Relaxed surfaces of NbFe2 (Fd-3m)

Miller indices refer to the conventional cell with roughly a = 6.9 Å. A slab's termination, or an adsorbate's site, needn't be the most stable one. Unless it was free, the lattice is the bulk crystal's, which may come from another functional.

A (111) slab (12 Fe and 6 Nb atoms, net moment 28.2 μB), relaxed in r2SCAN with the first 6 atoms held:
18
Lattice="4.8752 0 0 -2.4376 4.222 0 0 0 25.229" pbc="T T F"
Fe 1.219 0.704 11.371
Fe 0 2.815 11.371
Fe 2.438 2.815 11.371
Nb 3.656 0.704 12.863
Fe 1.219 2.111 13.361
Nb -1.219 3.518 13.858
Fe 2.451 0.008 7.438
Fe 4.862 0.008 7.438
Fe 3.656 2.096 7.438
Nb 1.219 2.111 8.82
Fe -1.219 3.518 9.387
Nb 3.656 0.704 9.892
Fe -0.007 1.403 15.341
Fe 2.445 1.403 15.341
Fe 1.219 3.527 15.341
Nb -1.219 3.518 16.757
Fe 3.656 0.704 17.425
Nb 1.219 2.111 17.614

A (110) slab (20 Fe and 10 Nb atoms, net moment 47.3 μB), relaxed in r2SCAN with the first 12 atoms held:
30
Lattice="4.8752 0 0 0 6.8946 0 0 0 25.7492" pbc="T T F"
Nb 3.656 0.862 11.046
Fe 0 3.447 11.046
Fe 2.438 3.447 11.046
Nb 1.219 6.033 11.046
Fe 1.219 1.724 12.265
Fe 3.656 5.171 12.265
Fe 0 0 13.484
Fe 2.438 0 13.484
Nb 3.656 2.585 13.484
Nb 1.219 4.309 13.484
Fe 1.219 1.724 14.703
Fe 3.656 5.171 14.703
Fe 1.219 2.015 7.434
Fe 3.656 4.879 7.434
Fe 0 0 8.537
Fe 2.438 0 8.537
Nb 3.656 2.53 8.687
Nb 1.219 4.365 8.687
Fe 1.219 1.706 9.801
Fe 3.656 5.188 9.801
Nb 3.656 0.873 15.939
Fe 0 3.447 15.898
Fe 2.438 3.447 15.898
Nb 1.219 6.022 15.939
Fe 1.219 1.744 17.181
Fe 3.656 5.151 17.181
Nb 3.656 2.569 18.199
Nb 1.219 4.326 18.199
Fe 0 0 18.331
Fe 2.438 0 18.331

A (311) slab (40 Fe and 20 Nb atoms, net moment 92.2 μB), relaxed in r2SCAN:
60
Lattice="4.8752 0 0 0 16.1692 0 0 0 25.174" pbc="T T F"
Fe 3.656 1.878 7.451
Fe 1.219 12.01 8.344
Fe 2.466 0.003 8.411
Fe 4.846 0.003 8.411
Fe 3.656 4.028 8.393
Nb 1.219 5.566 8.372
Fe 0.023 8.121 8.432
Fe 2.415 8.121 8.432
Nb 3.656 13.596 8.353
Nb 1.219 2.546 8.698
Nb 3.656 10.652 8.844
Fe 3.656 6.251 9.411
Fe 1.219 14.304 9.385
Nb 3.656 1.799 10.266
Nb 1.219 9.897 10.306
Fe 1.219 0.35 10.475
Fe 2.445 4.399 10.499
Fe 4.867 4.399 10.499
Fe 3.656 8.424 10.512
Fe 0.012 12.473 10.506
Fe 2.426 12.473 10.506
Nb 1.219 6.981 10.834
Nb 3.656 15.049 10.795
Fe 1.219 2.566 11.513
Fe 3.656 10.648 11.554
Nb 3.656 6.244 12.33
Nb 1.219 14.326 12.299
Fe 2.439 0.734 12.567
Fe 4.874 0.734 12.567
Fe 1.219 4.777 12.587
Fe 2.439 8.821 12.607
Fe 4.874 8.821 12.607
Fe 3.656 12.862 12.587
Nb 3.656 3.311 12.843
Nb 1.219 11.398 12.874
Fe 3.656 15.076 13.62
Fe 1.219 6.988 13.661
Nb 1.219 2.573 14.34
Nb 3.656 10.675 14.379
Fe 3.656 1.13 14.662
Fe 2.445 5.155 14.675
Fe 4.867 5.155 14.675
Fe 1.219 9.205 14.699
Fe 0.012 13.251 14.668
Fe 2.426 13.251 14.668
Nb 3.656 7.755 14.908
Nb 1.219 15.826 14.868
Fe 3.656 3.304 15.763
Fe 1.219 11.42 15.789
Nb 3.656 15.072 16.33
Nb 1.219 7.008 16.476
Fe 0.023 1.433 16.742
Fe 2.415 1.433 16.742
Nb 1.219 3.988 16.802
Fe 3.656 5.526 16.781
Fe 2.466 9.551 16.763
Fe 4.846 9.551 16.763
Nb 3.656 12.128 16.821
Fe 1.219 13.714 16.83
Fe 3.656 7.676 17.723

A (100) slab (12 Fe and 6 Nb atoms, net moment 27.2 μB), relaxed in r2SCAN with the first 6 atoms held:
18
Lattice="4.8752 0 0 0 4.8752 0 0 0 24.26" pbc="T T F"
Fe 1.219 1.219 10.837
Fe 1.219 3.656 10.837
Nb 3.656 0 11.699
Fe 0 2.438 12.561
Fe 2.438 2.438 12.561
Nb 1.219 0 13.423
Fe 3.656 1.269 7.43
Fe 3.656 3.606 7.43
Nb 1.219 2.438 8.324
Fe 0.004 0 9.071
Fe 2.434 0 9.071
Nb 3.656 2.438 10.041
Fe 3.656 1.207 14.262
Fe 3.656 3.668 14.262
Nb 1.219 2.438 15.151
Fe 0.022 0 16.002
Fe 2.415 0 16.002
Nb 3.656 2.438 16.545

A (331) slab (56 Fe and 28 Nb atoms, net moment 124.6 μB), relaxed in r2SCAN:
84
Lattice="4.8752 0 0 0 21.2505 0 0 0 25.8521" pbc="T T F"
Fe 3.656 5.578 7.528
Nb 3.656 10.309 7.883
Nb 1.219 20.991 7.876
Fe 1.219 2.779 8.151
Fe 2.439 7.826 8.202
Fe 4.874 7.826 8.202
Fe 3.656 13.337 8.174
Fe 2.446 18.468 8.2
Fe 4.867 18.468 8.2
Nb 1.219 5.403 8.859
Nb 3.656 15.95 8.889
Fe 3.656 20.443 8.941
Fe 1.219 9.768 8.969
Nb 3.656 3.582 9.252
Nb 1.219 14.177 9.252
Fe 2.448 1.16 9.705
Fe 4.865 1.16 9.705
Fe 0.01 11.761 9.729
Fe 2.428 11.761 9.729
Fe 1.219 16.99 9.668
Fe 3.656 6.434 9.771
Nb 3.656 9.214 10.417
Nb 1.219 19.815 10.358
Fe 1.219 3.086 10.543
Fe 3.656 13.684 10.557
Nb 3.656 18.201 10.74
Nb 1.219 7.598 10.804
Fe 2.442 15.655 11.334
Fe 4.871 15.655 11.334
Fe 3.656 20.994 11.308
Fe 0.004 5.044 11.357
Fe 2.434 5.044 11.357
Fe 1.219 10.372 11.357
Nb 3.656 2.525 11.95
Nb 1.219 13.155 11.948
Fe 1.219 17.597 12.119
Fe 3.656 6.983 12.17
Nb 1.219 0.823 12.274
Nb 3.656 11.457 12.327
Fe 1.219 3.635 12.926
Fe 3.656 14.26 12.926
Fe 2.439 19.569 12.894
Fe 4.874 19.569 12.894
Fe 2.439 8.952 12.958
Fe 4.874 8.952 12.958
Nb 3.656 17.064 13.525
Nb 1.219 6.447 13.578
Fe 3.656 0.287 13.682
Fe 1.219 10.924 13.733
Nb 3.656 4.745 13.902
Nb 1.219 15.366 13.904
Fe 0.004 2.226 14.495
Fe 2.434 2.226 14.495
Fe 3.656 7.527 14.544
Fe 2.442 12.865 14.518
Fe 4.871 12.865 14.518
Fe 1.219 18.149 14.495
Nb 1.219 20.923 15.048
Nb 3.656 10.32 15.112
Fe 1.219 4.184 15.309
Fe 3.656 14.836 15.295
Nb 3.656 19.306 15.435
Nb 1.219 8.705 15.494
Fe 3.656 0.836 16.081
Fe 2.448 6.11 16.147
Fe 4.865 6.11 16.147
Fe 0.01 16.76 16.123
Fe 2.428 16.76 16.123
Fe 1.219 11.531 16.184
Nb 3.656 3.688 16.6
Nb 1.219 14.344 16.6
Fe 3.656 8.078 16.911
Fe 1.219 18.753 16.883
Nb 1.219 1.867 16.993
Nb 3.656 12.571 16.964
Fe 1.219 4.49 17.701
Fe 2.446 10.052 17.652
Fe 4.867 10.052 17.652
Fe 3.656 15.183 17.678
Fe 2.439 20.695 17.65
Fe 4.874 20.695 17.65
Nb 1.219 7.529 17.976
Nb 3.656 18.211 17.969
Fe 3.656 1.692 18.325

A (211) slab (64 Fe and 32 Nb atoms, net moment 149 μB), relaxed in r2SCAN:
96
Lattice="4.8752 0 0 0 23.8835 0 0 0 26.0388" pbc="T T F"
Fe 2.453 0.137 7.512
Fe 4.859 0.137 7.512
Fe 3.656 3.924 8.021
Fe 3.656 15.859 8.037
Fe 1.219 21.872 8.05
Fe 1.219 10.001 8.144
Nb 1.219 2.498 8.297
Nb 1.219 5.477 8.29
Nb 1.219 14.502 8.309
Nb 1.219 17.357 8.298
Fe 0.028 7.98 8.779
Fe 2.41 7.98 8.779
Fe 0.033 19.876 8.789
Fe 2.404 19.876 8.789
Fe 3.656 5.975 9.432
Fe 1.219 11.974 9.397
Nb 3.656 22.303 9.379
Nb 3.656 10.448 9.479
Fe 3.656 17.899 9.469
Fe 1.219 23.835 9.512
Nb 3.656 1.474 9.558
Nb 3.656 13.486 9.591
Fe 2.448 3.985 10.228
Fe 4.865 3.985 10.228
Fe 2.449 15.932 10.261
Fe 4.864 15.932 10.261
Fe 1.219 1.985 10.933
Fe 3.656 7.959 10.876
Nb 1.219 9.43 10.888
Fe 1.219 13.937 10.914
Fe 3.656 19.878 10.899
Nb 1.219 21.359 10.901
Nb 1.219 6.466 10.953
Nb 1.219 18.395 10.974
Fe 0.004 11.932 11.561
Fe 2.433 11.932 11.561
Fe 0.001 23.857 11.598
Fe 2.437 23.857 11.598
Nb 3.656 2.49 12.321
Fe 1.219 3.994 12.34
Nb 3.656 5.487 12.302
Fe 3.656 9.949 12.264
Nb 3.656 14.435 12.34
Nb 3.656 17.419 12.343
Fe 3.656 21.875 12.282
Fe 1.219 15.93 12.371
Fe 0 7.965 13.01
Fe 2.437 7.965 13.01
Fe 0 19.899 13.029
Fe 2.438 19.899 13.029
Nb 1.219 1.491 13.718
Nb 1.219 10.445 13.696
Fe 3.656 11.934 13.668
Nb 1.219 13.429 13.698
Nb 1.219 22.377 13.737
Fe 3.656 23.87 13.699
Fe 1.219 5.989 13.757
Fe 1.219 17.915 13.775
Fe 2.438 4.007 14.441
Fe 4.874 4.007 14.441
Fe 2.442 15.932 14.478
Fe 4.871 15.932 14.478
Fe 3.656 1.995 15.106
Nb 3.656 6.505 15.138
Fe 1.219 7.986 15.14
Nb 3.656 9.469 15.065
Fe 3.656 13.927 15.125
Nb 3.656 21.398 15.086
Nb 3.656 18.434 15.151
Fe 1.219 19.905 15.162
Fe 0.011 11.932 15.778
Fe 2.427 11.932 15.778
Fe 0.01 23.879 15.811
Fe 2.428 23.879 15.811
Nb 1.219 14.379 16.448
Nb 1.219 2.506 16.481
Fe 3.656 4.029 16.527
Fe 1.219 9.966 16.57
Fe 3.656 15.89 16.641
Nb 1.219 17.416 16.56
Fe 1.219 21.889 16.607
Nb 1.219 5.561 16.66
Fe 2.471 7.988 17.25
Fe 4.842 7.988 17.25
Fe 2.465 19.884 17.26
Fe 4.847 19.884 17.26
Nb 3.656 1.483 17.742
Nb 3.656 10.507 17.74
Nb 3.656 13.362 17.73
Nb 3.656 22.387 17.748
Fe 3.656 17.863 17.895
Fe 1.219 0.056 18.018
Fe 3.656 5.992 17.989
Fe 1.219 12.005 18.002
Fe 0.016 3.844 18.526
Fe 2.422 3.844 18.526

A (210) slab (56 Fe and 28 Nb atoms, net moment 128.7 μB), relaxed in r2SCAN:
84
Lattice="8.4441 0 0 -2.8147 12.5877 0 0 0 25.5717" pbc="T T F"
Fe 6.211 2.512 7.468
Fe 2.153 2.821 7.458
Nb 0.089 0.999 7.987
Fe 2.875 0.683 8.128
Fe -0.013 3.738 8.146
Nb 2.554 7.064 8.075
Fe 2.859 10.007 8.217
Fe 5.522 7.185 8.269
Nb 5.643 0.201 8.686
Nb -0.082 6.529 8.661
Fe 2.049 4.685 8.93
Fe 6.291 4.7 8.874
Fe 0.702 10.986 8.905
Fe 4.945 10.98 8.887
Nb 4.195 2.871 9.313
Nb -1.364 9.137 9.444
Fe 1.384 8.81 9.628
Fe -1.4 11.951 9.648
Fe 7.022 2.512 9.696
Fe 4.198 5.649 9.673
Nb 1.394 2.232 10.146
Nb 4.193 8.532 10.104
Fe 3.505 0.314 10.444
Fe 6.301 6.59 10.448
Fe 7.741 0.297 10.488
Fe 2.096 6.593 10.51
Nb -0.018 4.733 10.874
Nb 2.781 10.997 10.906
Fe 5.628 1.252 11.236
Fe -0.01 7.552 11.25
Fe 5.63 10.708 11.236
Fe 2.812 4.409 11.252
Nb 5.623 4.075 11.636
Nb 0.017 10.394 11.656
Fe 3.517 2.208 12.006
Fe 7.733 2.199 12.025
Fe 2.101 8.492 12.016
Fe 6.325 8.495 12.006
Nb 1.411 0.315 12.4
Nb 4.216 6.61 12.387
Fe 4.222 0 12.786
Fe 1.408 3.152 12.799
Fe -1.407 6.294 12.786
Fe 4.221 9.436 12.773
Nb 1.413 5.977 13.185
Nb 4.218 12.273 13.171
Fe -2.104 10.389 13.547
Fe -0.696 4.092 13.565
Fe 3.528 4.095 13.556
Fe 2.112 10.38 13.566
Nb 5.612 2.193 13.915
Nb 0.006 8.513 13.936
Fe -0.001 1.879 14.335
Fe 5.64 5.036 14.322
Fe 2.817 8.179 14.32
Fe 0.002 11.335 14.336
Nb 2.849 1.591 14.666
Nb 5.647 7.854 14.698
Fe -0.672 5.998 15.124
Fe 3.534 5.995 15.062
Fe -2.112 12.291 15.084
Fe 2.124 12.274 15.128
Nb 4.235 10.355 15.425
Nb 1.437 4.055 15.468
Fe 7.029 0.637 15.924
Fe 4.246 3.777 15.944
Fe 1.431 6.939 15.899
Fe -1.392 10.075 15.876
Nb 6.993 3.451 16.127
Nb 1.434 9.716 16.259
Fe 3.58 7.903 16.641
Fe 0.685 1.607 16.685
Fe 4.927 1.601 16.667
Fe -0.661 7.888 16.698
Nb 5.711 6.059 16.911
Nb -0.014 12.387 16.885
Fe 0.108 5.403 17.302
Fe 2.77 2.581 17.354
Fe 5.642 8.85 17.426
Fe 2.755 11.905 17.444
Nb 3.076 5.523 17.497
Nb 5.541 11.589 17.585
Fe 3.476 9.767 18.114
Fe -0.582 10.076 18.104
